Relaxed structures from a DFT study of the Σ5 (740)/(810)[001] asymmetric tilt grain boundary in fcc Al

They can include metastable forms and reference structures, such as a clean host or a free molecule. Learned potentials proposed many of the starting structures, and made any amorphous part.

One form of the boundary (Al112), relaxed in r2SCAN:
112
Lattice="3.9947 0 0 -1.9973 16.103 -0.0045 0 -3.0784 28.699" pbc="T T T"
Al -0.999 13.867 0.138
Al 0.999 9.41 0.385
Al 2.996 4.961 0.609
Al 0.999 0.492 0.87
Al 0.999 12.116 1.148
Al 2.996 7.675 1.374
Al 0.999 3.226 1.589
Al 0.999 14.846 1.875
Al -0.999 10.382 2.147
Al 0.999 5.941 2.358
Al 2.996 1.473 2.593
Al -0.999 13.109 2.85
Al 0.999 8.659 3.134
Al 2.996 4.204 3.335
Al 0.999 -0.264 3.589
Al 0.999 11.358 3.9
Al 2.996 6.925 4.076
Al 0.999 2.492 4.276
Al 0.999 14.098 4.627
Al -0.999 9.64 4.905
Al 0.999 5.168 5.109
Al 2.996 0.707 5.307
Al -0.999 12.36 5.527
Al 0.999 7.894 5.867
Al 2.996 3.478 6.135
Al -0.999 15.016 6.338
Al 2.996 6.093 6.747
Al 0.999 10.659 6.763
Al 0.999 1.827 6.868
Al -0.999 8.707 7.585
Al -0.999 12.214 8.134
Al 0.999 14.25 8.219
Al 0.999 4.328 8.406
Al 0.999 0.076 8.742
Al 2.996 2.181 8.722
Al 2.996 6.212 9.327
Al 0.999 8.191 9.48
Al -0.999 10.125 9.846
Al 0.999 12.052 10.03
Al -0.999 13.995 10.324
Al 2.996 -0.089 10.55
Al 0.999 1.991 10.706
Al 2.996 3.937 10.835
Al 0.999 5.89 11.179
Al -0.999 7.882 11.532
Al 0.999 9.84 11.777
Al -0.999 11.814 12.061
Al 0.999 13.79 12.274
Al 0.999 -0.304 12.49
Al 2.996 1.707 12.686
Al 0.999 3.692 12.902
Al 2.996 5.646 13.194
Al 0.999 7.614 13.499
Al -0.999 9.585 13.787
Al 0.999 11.561 14.024
Al -0.999 13.56 14.248
Al 2.996 -0.544 14.45
Al 0.999 1.455 14.674
Al 2.996 3.432 14.911
Al 0.999 5.403 15.199
Al -0.999 7.371 15.504
Al 0.999 9.325 15.796
Al -0.999 11.31 16.012
Al 0.999 13.32 16.208
Al 0.999 -0.773 16.424
Al 2.996 1.202 16.637
Al 0.999 3.177 16.921
Al 2.996 5.135 17.166
Al 0.999 7.127 17.519
Al -0.999 9.079 17.863
Al 0.999 11.026 17.992
Al -0.999 13.105 18.148
Al 2.996 -0.979 18.374
Al 0.999 0.965 18.668
Al 2.996 2.891 18.852
Al 0.999 4.825 19.218
Al -0.999 6.804 19.371
Al -0.999 10.836 19.976
Al 0.999 12.94 19.956
Al 0.999 8.688 20.293
Al 0.999 -1.233 20.479
Al 2.996 0.802 20.564
Al 2.996 4.31 21.113
Al 0.999 11.189 21.831
Al 0.999 2.357 21.935
Al -0.999 6.924 21.951
Al 2.996 -2 22.361
Al -0.999 9.539 22.563
Al 0.999 5.123 22.832
Al 2.996 0.656 23.171
Al -0.999 12.309 23.391
Al 0.999 7.849 23.589
Al 2.996 3.376 23.793
Al 0.999 -1.082 24.071
Al 0.999 10.524 24.422
Al -0.999 6.092 24.622
Al 0.999 1.658 24.798
Al 0.999 13.281 25.109
Al -0.999 8.812 25.363
Al 0.999 4.357 25.564
Al 2.996 -0.093 25.849
Al -0.999 11.543 26.105
Al 0.999 7.076 26.34
Al 2.996 2.634 26.551
Al 0.999 -1.83 26.823
Al 0.999 9.791 27.109
Al -0.999 5.342 27.324
Al 0.999 0.9 27.551
Al 0.999 12.524 27.828
Al -0.999 8.055 28.09
Al 0.999 3.607 28.313
Al 2.996 -0.85 28.56
